Relaxed structures from a DFT study of Cl on As's site in GaAlAs2 (P-4m2)

They can include metastable forms and reference structures, such as a clean host or a free molecule. Learned potentials proposed many of the starting structures, and made any amorphous part.

A periodic cell (Al12As23ClGa12, charge +2), relaxed in r2SCAN:
48
Lattice="-4.0142 -8.0284 -5.6691 4.0142 -8.0284 5.6691 -8.0284 4.0142 5.6691" pbc="T T T"
Al -6.092 -6.018 -2.719
Al -1.935 -6.02 -2.723
As -2.045 -12.042 -1.45
As -2.024 -8.05 -1.407
As -6.006 -8.047 -1.415
As -6.003 -3.994 -1.397
As -2.027 -3.989 -1.41
Ga -4.029 -12.015 0.016
Ga -4.02 -8.028 0.028
Ga -8.021 -4.031 0.021
Ga -4.011 -4.015 0.041
As -4.011 -10.03 1.433
As -8.022 -6.036 1.408
As -3.996 -6.028 1.429
As -0.001 -6.022 1.425
As -8.073 -2.01 1.411
As -4.042 -2.008 1.434
As -0.003 -9.996 1.456
As -0.02 -2.055 1.451
Cl 0 -14.035 1.669
Al -6.04 -10.033 2.801
Al -10.019 -6.004 2.807
Al -6.011 -6.003 2.812
Al -2 -6.021 2.847
Al -6.054 -2.015 2.841
Al -2.048 -2.015 2.845
Al -2.028 -10.029 2.856
As -5.978 -12.041 4.213
As -5.972 -8.034 4.222
As 1.967 -8.025 4.22
As -6.02 -4.021 4.24
As -1.997 -4.016 4.245
As -6.019 -0.001 4.23
As -2.001 -8.026 4.255
Ga -8.02 -7.661 5.416
Ga -8.024 3.636 5.411
Ga -3.992 -8.016 5.688
Ga -0.014 -8.05 5.69
Ga -8.014 -3.983 5.656
Ga -4.007 -4.013 5.651
Ga -8.016 -0.034 5.652
Ga -4.022 -0.004 5.655
As -3.982 -6.009 7.076
As 0.061 -6.017 7.066
As -4.01 -2.01 7.064
Al -5.983 -6.034 8.475
Al -1.966 -6.043 8.476
Al -5.997 -2.005 8.465

A periodic cell (Al12As23ClGa12), relaxed in r2SCAN:
48
Lattice="-4.0142 -8.0284 -5.6691 4.0142 -8.0284 5.6691 -8.0284 4.0142 5.6691" pbc="T T T"
Cl -4.013 -5.992 -3.233
Al -2.069 -9.977 -2.902
Al -6.212 -6.011 -2.525
Al -1.819 -5.995 -2.489
As -2.056 -12.049 -1.58
As -6.069 -8.088 -1.324
As -1.955 -8.102 -1.341
As -6.081 -3.935 -1.309
As -1.976 -3.902 -1.324
Ga -4 -8.03 0.017
Ga -8.115 -3.987 0.048
Ga -4.023 -3.985 0.048
Ga 0.031 -3.821 0.054
As 0.036 -10.389 1.311
As -0.042 -6.02 1.311
As -0.013 -1.656 1.322
As -3.933 -10.065 1.357
As -8.057 -6.016 1.416
As -4.013 -6.02 1.417
As -8.124 -1.973 1.449
As -4.044 -1.98 1.455
Al -5.931 -10.05 2.728
Al 1.913 -6.044 2.734
Al -1.927 -10.087 2.779
Al -6.033 -6.015 2.802
Al -1.983 -6.029 2.808
Al -1.972 -1.959 2.792
Al -6.075 -1.999 2.855
As -5.972 -8.057 4.131
As 1.941 -8.057 4.104
As -5.984 -12.029 4.15
As -1.975 -8.061 4.199
As -6.026 -4.033 4.232
As -1.964 -4 4.186
As -6.032 0.025 4.244
Ga -8.061 -11.445 5.354
Ga -8.04 -8.619 5.367
Ga 0.025 -8.053 5.636
Ga -4.009 -8.038 5.605
Ga -3.982 -4.009 5.606
Ga 0.049 -4.028 5.605
Ga -7.983 -4.193 5.722
Ga -4.068 -0.037 5.724
As -3.967 -6.032 7.019
As 0.094 -6.031 7.063
As -4.021 -2.055 7.094
Al -6.012 -6.081 8.399
Al -1.965 -6.03 8.451

A periodic cell (Al12As23ClGa12, charge -2), relaxed in r2SCAN:
48
Lattice="-4.0142 -8.0284 -5.6691 4.0142 -8.0284 5.6691 -8.0284 4.0142 5.6691" pbc="T T T"
Cl -4.506 -6.784 -3.892
Al -1.983 -10.058 -2.729
Al -6.26 -6.127 -2.675
As -2.045 -7.83 -1.63
As -5.979 -4.019 -1.465
As -2.041 -3.987 -1.519
As -6.117 -8.107 -1.292
As -1.757 -12.06 -1.245
Ga -3.957 -7.984 -0.075
Ga -3.9 -12.054 -0.021
Ga -0.038 -4.072 -0.012
Ga -8.003 -3.968 -0.032
Ga -3.966 -3.995 -0.035
As -3.953 -9.998 1.351
As 0.044 -9.965 1.369
As 0.03 -6.053 1.416
As -8.043 -5.98 1.42
As -3.98 -5.988 1.392
As -4.011 -1.998 1.412
As -8.031 -1.95 1.373
As 0.021 -2.115 1.517
Al -10.304 -1.691 2.379
Al -5.946 -9.953 2.786
Al -1.948 -10.03 2.77
Al -1.973 -6.019 2.819
Al -6.001 -5.944 2.784
Al -6.029 -1.957 2.817
Al 2.012 -9.89 2.874
Al 2.016 -5.959 2.908
Al -2.004 -2.026 2.86
As -5.936 -7.939 4.145
As -1.951 -8.036 4.209
As -6.019 -3.96 4.214
As -5.972 -11.85 4.27
As 1.971 -7.92 4.32
As -1.964 -4.031 4.255
As -6.025 0.018 4.258
Ga -8.012 2.824 4.858
Ga -3.956 -7.99 5.58
Ga -8.095 -3.97 5.573
Ga -0.004 -7.986 5.706
Ga -3.999 -4.013 5.651
Ga -4.086 -0.036 5.773
Ga -7.492 -8.189 6.082
As -4.034 -5.998 7.055
As -0.125 -5.997 7.149
As -4.017 -2.045 7.145
Al -2.147 -5.907 8.628

A periodic cell (Al12As23ClGa12, charge -4), relaxed in r2SCAN:
48
Lattice="-4.0142 -8.0284 -5.6691 4.0142 -8.0284 5.6691 -8.0284 4.0142 5.6691" pbc="T T T"
Ga -3.754 -7.864 -5.119
Al -2.926 -6.295 -3.104
Al -2.014 -10.191 -2.79
Al -5.587 -6.197 -2.691
As -2.069 -4.165 -1.574
As -2.109 -8.087 -1.513
As -2.011 -12.211 -1.42
As -5.991 -4.059 -1.418
As -6.083 -8.198 -1.329
Ga -0.088 -7.956 -0.057
Ga -0.123 -4.062 -0.055
Ga -3.952 -3.997 -0.054
Ga -4.017 -8.132 0.017
Ga -8.016 -3.969 -0.031
Cl 0.555 -12.876 0.972
As -3.976 -10.142 1.441
As -8.052 -6.045 1.37
As -3.984 -6.027 1.35
As -0.024 -6.016 1.42
As -0.031 -2.154 1.437
As 0.048 -9.844 1.5
As -8.244 -2.063 1.511
As -4.022 -2.053 1.46
Al -6.001 -5.998 2.75
Al -5.988 -10.095 2.832
Al -2.024 -6.101 2.845
Al -6.12 -2.013 2.774
Al -1.949 -10.064 2.872
Al 2.034 -10.011 2.945
Al 1.967 -6.165 2.895
Al -1.998 -2.135 2.883
As -5.812 -8.017 4.049
As -6.042 -3.992 4.218
As -6.07 -0.032 4.238
As -6.034 -12.057 4.266
As -1.959 -8.073 4.319
As -2.009 -4.133 4.307
As 2.21 -8.049 4.44
Ga -7.972 -6.788 4.78
Ga -4.008 -8.113 5.72
Ga 0.116 -8.053 5.711
Ga -4.045 -4.073 5.687
Ga 0.073 -4.145 5.707
Ga -4.074 -0.082 5.703
As -3.989 -6.06 7.132
As -4.049 -2.082 7.136
As 0.222 -6.102 7.221
Al -1.908 -6.018 8.52

A periodic cell (Al12As23ClGa12, charge -3, atomic moments summing to 0.5 μB), relaxed in r2SCAN:
48
Lattice="-4.0142 -8.0284 -5.6691 4.0142 -8.0284 5.6691 -8.0284 4.0142 5.6691" pbc="T T T"
Cl -4.845 -6.83 -4.129
Al -1.981 -10.063 -2.717
Al -6.327 -6.126 -2.702
As -2.025 -7.845 -1.61
As -5.966 -4.029 -1.473
As -1.962 -3.991 -1.498
As -1.8 -12.081 -1.265
As -6.1 -8.092 -1.289
Ga -0.06 -8.057 -0.063
Ga -3.942 -7.97 -0.067
Ga -3.926 -3.976 -0.064
Ga -3.925 -12.06 -0.015
Ga -0.01 -4.09 0.027
Ga -7.97 -3.938 -0.007
Ga -8.068 -8.05 0.131
As -3.949 -9.993 1.35
As 0.028 -10.076 1.353
As 0.04 -6.089 1.422
As -8.023 -5.965 1.446
As -3.961 -5.963 1.383
As -3.978 -1.984 1.41
As -7.968 -1.927 1.401
As 0.04 -2.121 1.511
Al -10.256 -1.741 2.431
Al -1.939 -10.037 2.77
Al -5.923 -9.928 2.804
Al 1.968 -9.941 2.835
Al -1.963 -6.021 2.821
Al -5.969 -5.943 2.795
Al -5.984 -1.941 2.831
Al 2.014 -5.982 2.91
Al -1.979 -2.008 2.852
As -1.952 -8.04 4.211
As -5.947 -7.924 4.162
As -6.016 -3.954 4.22
As -1.974 -4.021 4.245
As -5.956 -11.796 4.32
As 1.941 -7.979 4.28
As -5.998 0.024 4.29
Ga -8.023 2.838 4.867
Ga -3.96 -7.983 5.583
Ga -4.001 -4.005 5.648
Ga -0.01 -7.957 5.723
Ga -7.588 -8.389 6.067
As -4.055 -5.989 7.049
As -0.238 -5.971 7.181
As -4.002 -2.043 7.16
Al -2.242 -5.878 8.705

A periodic cell (Al12As23ClGa12, charge -1, atomic moments summing to 0.4 μB), relaxed in r2SCAN:
48
Lattice="-4.0142 -8.0284 -5.6691 4.0142 -8.0284 5.6691 -8.0284 4.0142 5.6691" pbc="T T T"
Cl -4.488 -6.78 -3.897
Al -1.965 -10.045 -2.722
Al -6.25 -6.124 -2.67
As -2.055 -7.825 -1.62
As -5.988 -4.018 -1.459
As -2.049 -3.963 -1.504
As -6.116 -8.105 -1.296
As -1.759 -12.057 -1.249
Ga -3.965 -7.993 -0.061
Ga -3.899 -12.044 -0.032
Ga -0.046 -4.067 -0.019
Ga -7.996 -4.002 -0.002
Ga -3.983 -4 -0.02
As 0.011 -9.957 1.345
As -3.969 -10.01 1.364
As -8.038 -6.002 1.431
As -3.985 -5.997 1.396
As 0.027 -6.042 1.412
As -8.044 -1.967 1.368
As -4.024 -2.005 1.421
As 0.021 -2.125 1.515
Al -10.295 -1.677 2.399
Al -5.973 -9.959 2.782
Al -1.962 -10.03 2.776
Al 1.969 -9.921 2.819
Al -5.997 -5.964 2.795
Al -1.976 -6.012 2.814
Al -6.048 -1.969 2.823
Al 2.022 -5.939 2.892
Al -2.026 -2.021 2.863
As -5.942 -11.942 4.21
As -5.926 -7.962 4.163
As -1.944 -8.03 4.204
As -6.017 -3.972 4.218
As -6.045 0.025 4.248
As 1.965 -7.961 4.259
As -1.963 -4.03 4.256
Ga -7.999 3.149 5.095
Ga -3.941 -8.005 5.591
Ga -8.097 -3.954 5.561
Ga 0.003 -8.023 5.694
Ga -3.999 -4.016 5.656
Ga -4.092 -0.03 5.755
Ga -7.482 -8.181 6.094
As -4.034 -6.011 7.068
As -0.067 -6.017 7.099
As -4.024 -2.039 7.129
Al -2.068 -5.965 8.535

A periodic cell (Al12As23ClGa12, charge +1, atomic moments summing to 0.5 μB), relaxed in r2SCAN:
48
Lattice="-4.0142 -8.0284 -5.6691 4.0142 -8.0284 5.6691 -8.0284 4.0142 5.6691" pbc="T T T"
Al -6.105 -5.993 -2.672
Al -1.92 -6.002 -2.666
As -2.046 -12.072 -1.481
As -5.995 -8.055 -1.417
As -2.011 -8.072 -1.416
As -6.029 -3.973 -1.356
As -1.988 -3.975 -1.373
Ga -4.007 -12.036 0.01
Ga -4.003 -8.033 0.022
Ga -8.062 -4.023 0.018
Ga -4.001 -4.009 0.039
As -3.999 -10.041 1.42
As 0.013 -10.041 1.428
As -8.024 -6.042 1.405
As -3.989 -6.029 1.425
As 0.002 -6.035 1.407
As -8.093 -2.009 1.422
As -4.027 -2.008 1.437
As -0.004 -2.013 1.393
Cl 0 -13.783 1.899
Al -6.022 -10.079 2.8
Al -2.009 -10.043 2.841
Al -10.044 -6.025 2.781
Al -6.009 -6.023 2.803
Al -1.986 -6.034 2.843
Al -6.05 -2.023 2.833
Al -1.998 -2.02 2.817
As -5.982 -12.085 4.183
As -5.973 -8.058 4.203
As 1.994 -8.078 4.176
As -1.989 -8.043 4.249
As -6.017 -4.037 4.231
As -1.983 -4.019 4.236
As -6.017 -0.014 4.224
Ga -8.03 -7.704 5.394
Ga 0.038 -8.068 5.647
Ga -3.997 -4.024 5.643
Ga -4.018 -0.017 5.648
Ga -3.99 -8.026 5.674
Ga -8.008 -4.009 5.664
Ga -7.996 -0.006 5.683
As -3.965 -6.027 7.063
As 0.091 -6.047 7.053
As -4.005 -2.022 7.06
Al -5.97 -6.055 8.463
Al -1.941 -6.054 8.464
Al -6.008 -2.059 8.459
Ga -4 -4.103 11.217

A periodic cell (Al12As23ClGa12, charge -1, atomic moments summing to 0.4 μB), relaxed in r2SCAN:
48
Lattice="-4.0142 -8.0284 -5.6691 4.0142 -8.0284 5.6691 -8.0284 4.0142 5.6691" pbc="T T T"
Cl -3.994 -6.061 -3.201
Al -2.087 -9.952 -2.896
Al -6.195 -6.012 -2.523
Al -1.782 -5.997 -2.436
As -2.041 -12.055 -1.604
As -6.074 -8.082 -1.3
As -1.919 -8.113 -1.313
As -6.079 -3.935 -1.305
As -1.959 -3.887 -1.308
Ga -3.94 -12.048 -0.074
Ga -3.98 -8.027 0.019
Ga -8.12 -3.987 0.048
Ga -4.013 -3.99 0.057
Ga 0.035 -3.728 0.119
Ga 0.05 -8.234 0.157
As -0.043 -5.967 1.247
As 0.029 -10.491 1.266
As -0.02 -1.529 1.324
As -3.926 -10.064 1.359
As -8.072 -6.013 1.419
As -4.015 -6.022 1.434
As -8.129 -1.97 1.448
As -4.048 -1.98 1.466
Al -5.939 -10.059 2.717
Al 1.881 -6.045 2.705
Al -1.899 -10.102 2.762
Al -6.048 -6.02 2.815
Al -1.948 -6.021 2.785
Al -1.964 -1.932 2.793
Al -6.09 -2.003 2.874
As -5.992 -12.037 4.143
As -5.993 -8.078 4.129
As 1.933 -8.071 4.072
As -1.965 -8.064 4.182
As -6.051 -4.042 4.243
As -1.95 -3.994 4.177
As -6.052 0.036 4.242
Ga -8.081 -11.398 5.315
Ga -8.052 -8.685 5.388
Ga 0.036 -8.059 5.63
Ga -4.008 -8.043 5.587
Ga -3.984 -4.01 5.587
Ga -4.088 -0.033 5.724
As -3.975 -6.036 7.006
As 0.107 -6.028 7.053
As -4.033 -2.062 7.08
Al -6.046 -6.112 8.376
Al -1.962 -6.04 8.438

A periodic cell (Al12As23ClGa12, charge -2), relaxed in r2SCAN:
48
Lattice="-4.0142 -8.0284 -5.6691 4.0142 -8.0284 5.6691 -8.0284 4.0142 5.6691" pbc="T T T"
Cl -4.373 -6.605 -3.114
Al -2.07 -10.023 -2.777
Al -6.415 -6.079 -2.473
As -1.982 -7.879 -1.539
As -1.82 -12.062 -1.355
As -6.069 -3.957 -1.374
As -2.05 -3.926 -1.426
As -6.207 -8.15 -1.214
Ga -3.893 -12.052 -0.09
Ga -3.979 -8.007 -0.062
Ga -0.06 -8.079 -0.014
Ga -8.076 -4.017 0.022
Ga -4.026 -4.008 0.008
Ga -0.059 -3.861 0.035
As 0.005 -10.217 1.276
As -3.939 -10.042 1.329
As -0.016 -5.972 1.349
As -4.022 -6.02 1.415
As -8.005 -1.996 1.399
As -4.027 -2.012 1.445
As -0.005 -1.754 1.359
As -8.075 -6.028 1.455
Al -10.155 -1.68 2.566
Al -5.916 -10.068 2.746
Al -1.929 -10.048 2.745
Al 1.935 -10.016 2.747
Al -6.034 -6.045 2.827
Al -1.981 -6.006 2.802
Al -1.981 -1.973 2.82
Al 1.916 -5.979 2.862
Al -6.035 -2.024 2.865
As -5.949 -12.085 4.133
As -5.906 -8.082 4.147
As -1.916 -8.043 4.176
As 1.988 -8.038 4.156
As -6.027 -4.043 4.248
As -1.967 -4.009 4.225
As -6.069 -0.008 4.266
Ga -7.993 -11.407 5.416
Ga -3.918 -8.068 5.567
Ga 0.064 -8.072 5.64
Ga -3.996 -4.043 5.659
Ga -4.16 -0.099 5.836
Ga -7.387 -8.793 6.026
As -4.017 -6.083 7.042
As 0.003 -6.05 7.043
As -4.052 -2.114 7.183
Al -2.006 -6.071 8.45

A periodic cell (Al24As47ClGa24, charge +2), relaxed in r2SCAN:
96
Lattice="8.0284 0 -11.3381 4.0142 12.0426 -5.6691 8.0284 4.0142 11.3381" pbc="T T T"
As 10.045 8.032 -12.768
As 10.055 12.02 -12.745
As 14.034 12.023 -12.745
Ga 12.049 8.039 -11.341
Ga 12.047 12.04 -11.299
As 12.067 6.037 -9.916
As 8.038 6.076 -9.886
As 8.045 10.049 -9.922
As 12.044 10.028 -9.907
As 16.041 14.048 -9.929
Cl 8.032 2.011 -9.664
Al 10.076 6.031 -8.503
Al 10.042 10.035 -8.496
Al 14.054 10.036 -8.504
Al 14.055 14.05 -8.49
Al 5.946 2.008 -8.39
Al 10.115 2.01 -8.387
As 6.043 4.039 -7.079
As 10.025 4.038 -7.072
As 6.033 8.028 -7.096
As 10.04 8.027 -7.091
As 14.052 8.03 -7.099
As 6.068 12.044 -7.118
As 10.032 12.046 -7.091
As 14.046 12.04 -7.094
Ga 12.062 4.014 -5.666
Ga 8.039 8.015 -5.672
Ga 12.052 8.024 -5.677
Ga 12.041 12.048 -5.676
Ga 16.05 12.034 -5.685
Ga 8.034 4.017 -5.63
Ga 8.054 12.017 -5.648
As 4.035 6.008 -4.256
As 12.032 10.034 -4.267
As 16.06 10.032 -4.261
As 12.016 14.049 -4.256
As 16.037 14.031 -4.251
As 4.017 2.008 -4.249
As 8.033 2.008 -4.231
As 8.034 6.026 -4.234
As 12.041 6.021 -4.25
As 4.02 9.982 -4.216
As 8.043 10.017 -4.247
Al 14.072 6.019 -2.883
Al 14.04 10.058 -2.876
Al 6.019 2.008 -2.829
Al 6.03 6.021 -2.825
Al 10.044 6.022 -2.826
Al 6.056 10.025 -2.831
Al 10.049 10.03 -2.83
Al 14.024 14.048 -2.845
Al 18.031 14.045 -2.845
As 2.056 4.012 -1.452
As 14.014 8.025 -1.454
As 6.022 4.012 -1.419
As 10.037 4.019 -1.417
As 14.008 4.018 -1.45
As 6.024 8.028 -1.419
As 10.041 8.026 -1.418
As 10.03 12.042 -1.434
As 14.047 12.041 -1.435
Ga 16.063 8.415 -0.262
Ga 4.04 4.039 0.019
Ga 8.029 4.014 0.002
Ga 12.02 3.989 0.018
Ga 8.033 8.026 0
Ga 12.027 8.055 0.012
Ga 8.041 12.039 0
Ga 12.038 12.048 -0.022
Ga 16.056 12.087 -0.03
As 3.97 2.007 1.406
As 8.056 6.021 1.415
As 12.091 6.024 1.403
As 8.021 10.034 1.412
As 12.031 10.053 1.415
As 12.042 14.05 1.404
Al 6 2.006 2.833
Al 6.052 6.027 2.833
Al 10.061 6.023 2.83
Al 10.023 10.039 2.824
Al 14.023 10.043 2.824
Al 10.027 14.026 2.797
Al 14.055 14.025 2.797
As 6.017 4.016 4.232
As 10.04 4.013 4.231
As 10.043 8.033 4.233
As 10.031 12.044 4.237
Ga 12.044 15.67 5.407
Ga 8.028 4.005 5.639
Ga 8.03 8.038 5.643
Ga 12.042 12 5.639
Ga 12.029 4.021 5.662
Ga 12.032 8.022 5.661
As 8.03 6.019 7.049
Al 10.014 6.02 8.458
Al 10.045 10.061 8.466

A periodic cell (Al24As47ClGa24), relaxed in r2SCAN:
96
Lattice="8.0284 0 -11.3381 4.0142 12.0426 -5.6691 8.0284 4.0142 11.3381" pbc="T T T"
Al 10.091 10.068 -14.213
As 10.034 8.062 -12.758
As 10.009 11.968 -12.652
As 14.094 11.977 -12.635
Ga 8.035 7.879 -11.317
Ga 12.03 8.041 -11.329
Ga 12.046 12.038 -11.259
As 8.031 5.724 -10.029
As 12.037 6.035 -9.9
As 8.008 9.942 -9.903
As 12.033 10.026 -9.863
As 16.072 14.063 -9.886
Cl 8.017 2.009 -8.903
Al 9.978 6 -8.552
Al 6.084 6.017 -8.544
Al 10.002 10.037 -8.481
Al 14.052 10.052 -8.468
Al 5.834 2.02 -8.161
Al 10.207 2.008 -8.176
As 6.068 12.062 -7.155
As 6.016 8.022 -7.088
As 9.995 8.011 -7.111
As 14.044 8.036 -7.079
As 10.017 12.059 -7.073
As 14.049 12.064 -7.063
As 5.993 4.115 -6.986
As 10.06 4.093 -6.994
Ga 8.01 8.043 -5.661
Ga 12.007 8.04 -5.7
Ga 8.004 12.039 -5.657
Ga 12.027 12.056 -5.659
Ga 16.064 12.06 -5.654
Ga 8.028 4.041 -5.595
Ga 12.067 4.043 -5.617
Ga 3.987 4.109 -5.6
Ga 4.019 8.192 -5.636
As 4.014 10.35 -4.359
As 4.053 2.018 -4.293
As 11.995 6.059 -4.261
As 12.018 10.038 -4.26
As 8.037 2.022 -4.198
As 4.003 6.138 -4.208
As 8.008 6.054 -4.197
As 8.01 10.043 -4.224
As 16.05 10.046 -4.244
As 12.021 14.06 -4.228
As 16.063 14.064 -4.229
Al 2.08 2.017 -2.894
Al 13.979 6.05 -2.885
Al 14.033 10.049 -2.853
Al 5.957 10.082 -2.869
Al 6.01 2.022 -2.814
Al 10.055 2.027 -2.801
Al 5.998 6.05 -2.786
Al 10.023 6.041 -2.802
Al 10.027 10.046 -2.821
Al 18.051 10.077 -2.824
Al 14.048 14.048 -2.82
As 2.055 4.016 -1.488
As 14.001 4.054 -1.477
As 14.005 8.035 -1.472
As 6.01 4.021 -1.387
As 10.039 4.036 -1.386
As 10.04 8.045 -1.389
As 6.005 8.081 -1.412
As 14.057 12.033 -1.416
As 10.034 12.051 -1.402
Ga 16.059 4.645 -0.261
Ga 16.063 7.423 -0.262
Ga 3.986 4.033 0.017
Ga 8.027 4.034 0.027
Ga 12.062 4.022 0.018
Ga 8.021 8.057 0.014
Ga 12.062 8.056 0.019
Ga 12.055 12.044 0.005
Ga 8.079 12.022 0.087
Ga 16.018 15.987 0.05
As 3.933 2.013 1.446
As 8.046 6.048 1.444
As 12.059 10.05 1.445
As 12.046 14.058 1.417
As 12.116 6.038 1.452
As 8.054 10.026 1.491
Al 5.986 2.014 2.848
Al 6.023 6.032 2.847
Al 14.042 14.031 2.842
Al 10.053 14.061 2.843
Al 10.068 6.035 2.857
Al 10.07 10.048 2.884
As 6.012 4.023 4.259
As 10.028 4.015 4.259
As 10.043 8.039 4.28
As 10.045 12.075 4.269
Ga 8.021 4.034 5.679
Ga 8.021 8.031 5.683
As 8.026 6.032 7.112

A periodic cell (Al24As47ClGa24, charge -1, atomic moments summing to 0.6 μB), relaxed in r2SCAN:
96
Lattice="8.0284 0 -11.3381 4.0142 12.0426 -5.6691 8.0284 4.0142 11.3381" pbc="T T T"
Al 10.03 6.035 -14.159
Al 10.085 10.026 -14.207
As 10.013 8.035 -12.752
As 10 11.948 -12.663
As 14.08 11.949 -12.653
Ga 8.03 7.886 -11.285
Ga 12.012 8.021 -11.327
Ga 7.991 11.967 -11.281
Ga 12.036 12.029 -11.269
As 8.022 5.764 -10.011
As 12.024 6.017 -9.894
As 8.008 9.947 -9.9
As 12.024 10.014 -9.868
As 16.063 14.041 -9.9
Cl 8.015 2.075 -8.796
Al 6.083 6.024 -8.533
Al 9.963 6.007 -8.541
Al 6.018 10.022 -8.494
Al 9.997 10.029 -8.477
Al 14.042 10.038 -8.47
Al 5.816 2.006 -8.16
Al 10.214 1.997 -8.172
As 6.003 8.024 -7.088
As 9.997 8.008 -7.094
As 14.04 8.022 -7.076
As 6.027 12.041 -7.148
As 10.008 12.054 -7.075
As 14.042 12.052 -7.067
As 5.969 4.107 -6.984
As 10.066 4.088 -6.987
Ga 7.996 8.033 -5.66
Ga 12.007 8.028 -5.685
Ga 7.975 12.025 -5.678
Ga 12.016 12.044 -5.664
Ga 16.061 12.04 -5.656
Ga 8.017 4.033 -5.604
Ga 12.068 4.039 -5.608
Ga 3.973 4.087 -5.591
Ga 4.021 8.159 -5.616
As 4.036 2.001 -4.29
As 12.007 10.035 -4.259
As 4.002 10.278 -4.339
As 8.026 2.012 -4.204
As 8.003 6.043 -4.194
As 12.006 6.048 -4.242
As 3.996 6.11 -4.218
As 7.999 10.034 -4.227
As 16.047 10.032 -4.239
As 12.02 14.043 -4.225
As 16.057 14.046 -4.23
Al 2.071 1.999 -2.869
Al 13.99 6.036 -2.854
Al 5.943 10.036 -2.871
Al 14.02 10.031 -2.852
Al 5.995 2.014 -2.82
Al 10.049 2.014 -2.81
Al 5.985 6.031 -2.791
Al 10.021 6.022 -2.799
Al 10.014 10.03 -2.822
Al 14.047 14.029 -2.813
As 2.032 4.009 -1.488
As 14.026 4.024 -1.479
As 14.027 8.038 -1.471
As 6.004 4.009 -1.386
As 10.04 4.015 -1.381
As 10.034 8.029 -1.388
As 5.998 8.052 -1.4
As 10.025 12.036 -1.402
As 14.059 12.015 -1.409
Ga 16.05 4.604 -0.11
Ga 16.063 7.415 -0.14
Ga 3.964 4.024 -0.001
Ga 8.021 4.013 0.024
Ga 12.086 3.999 0
Ga 8.014 8.033 0.016
Ga 12.079 8.045 -0.004
Ga 12.05 12.033 0.003
Ga 8.059 12 0.073
As 3.926 2 1.438
As 8.039 6.026 1.447
As 12.115 6.022 1.439
As 12.059 10.034 1.442
As 12.04 14.042 1.421
As 8.046 10.009 1.488
Al 5.977 1.999 2.844
Al 6.013 6.015 2.849
Al 10.07 6.02 2.848
Al 10.037 14.05 2.843
Al 10.066 10.038 2.879
As 6.013 4.006 4.264
As 10.033 4.004 4.256
As 10.036 8.024 4.273
As 10.048 12.059 4.272
Ga 8.027 4.019 5.683
Ga 8.019 8.014 5.689
As 8.025 6.015 7.118

A periodic cell (Al24As47ClGa24, charge +1, atomic moments summing to 0.5 μB), relaxed in r2SCAN:
96
Lattice="8.0284 0 -11.3381 4.0142 12.0426 -5.6691 8.0284 4.0142 11.3381" pbc="T T T"
As 10.048 8.026 -12.771
As 14.023 12.013 -12.757
As 10.06 12.012 -12.75
Ga 12.049 8.037 -11.34
Ga 12.046 12.038 -11.297
As 12.07 6.034 -9.909
As 8.035 6.076 -9.879
As 8.042 10.026 -9.927
As 12.043 10.026 -9.899
As 16.049 14.027 -9.933
Cl 8.033 2.326 -9.442
Al 10.075 6.028 -8.495
Al 10.034 10.039 -8.495
Al 14.057 10.032 -8.498
Al 14.065 14.047 -8.491
Al 5.942 2.034 -8.343
Al 10.122 2.04 -8.34
As 6.028 8.025 -7.091
As 10.031 8.029 -7.09
As 14.048 8.025 -7.091
As 6.043 12.002 -7.13
As 10.03 12.046 -7.081
As 14.048 12.038 -7.088
As 6.017 4.058 -7.031
As 10.05 4.062 -7.025
Ga 8.028 8.022 -5.664
Ga 12.042 8.024 -5.674
Ga 8.014 12.015 -5.678
Ga 12.041 12.041 -5.672
Ga 16.059 12.033 -5.679
Ga 8.032 4.024 -5.613
Ga 12.073 4.021 -5.631
As 4.016 1.995 -4.254
As 4.016 9.997 -4.273
As 12.037 10.029 -4.255
As 16.063 10.02 -4.261
As 16.052 14.036 -4.252
As 8.033 2.005 -4.221
As 4.021 6.008 -4.236
As 8.031 6.033 -4.216
As 12.05 6.034 -4.233
As 8.027 10.025 -4.243
As 12.021 14.04 -4.245
Al 14.069 5.98 -2.856
Al 6.009 10.014 -2.857
Al 14.049 10.042 -2.866
Al 18.072 14.034 -2.867
Al 6.013 2.004 -2.825
Al 6.018 6.014 -2.814
Al 10.047 6.017 -2.817
Al 10.038 10.023 -2.835
Al 14.04 14.041 -2.845
As 14.035 3.973 -1.471
As 2.053 3.987 -1.446
As 6.019 4.005 -1.404
As 10.043 4.012 -1.408
As 6.025 8.027 -1.417
As 10.045 8.023 -1.41
As 14.02 8.007 -1.447
As 10.027 12.032 -1.434
As 14.049 12.032 -1.434
Ga 16.066 8.407 -0.252
Ga 4.031 4.025 0.033
Ga 8.035 4.005 0.009
Ga 12.066 3.984 -0.016
Ga 8.032 8.023 0.004
Ga 12.037 8.04 0.022
Ga 8.026 12.027 -0.012
Ga 12.038 12.043 -0.02
Ga 16.066 12.074 -0.032
Ga 16.055 16.044 -0.003
As 3.955 1.993 1.418
As 8.059 6.015 1.421
As 12.111 6.007 1.41
As 8.028 10.029 1.419
As 12.035 10.045 1.418
As 12.045 14.039 1.404
Al 5.993 1.999 2.833
Al 6.054 6.019 2.841
Al 10.074 6.013 2.829
Al 10.029 10.029 2.836
Al 14.022 10.041 2.84
Al 10.031 14.016 2.804
Al 14.056 14.025 2.806
As 6.017 4.008 4.243
As 10.049 4.005 4.235
As 10.044 8.018 4.242
As 10.037 12.03 4.243
Ga 8.035 3.997 5.646
Ga 12.043 15.986 5.594
Ga 8.03 8.013 5.654
Ga 12.019 8.028 5.696
Ga 12.041 12.013 5.66
As 8.034 6.005 7.068
Al 10.03 5.971 8.476
Al 10.04 10.044 8.484
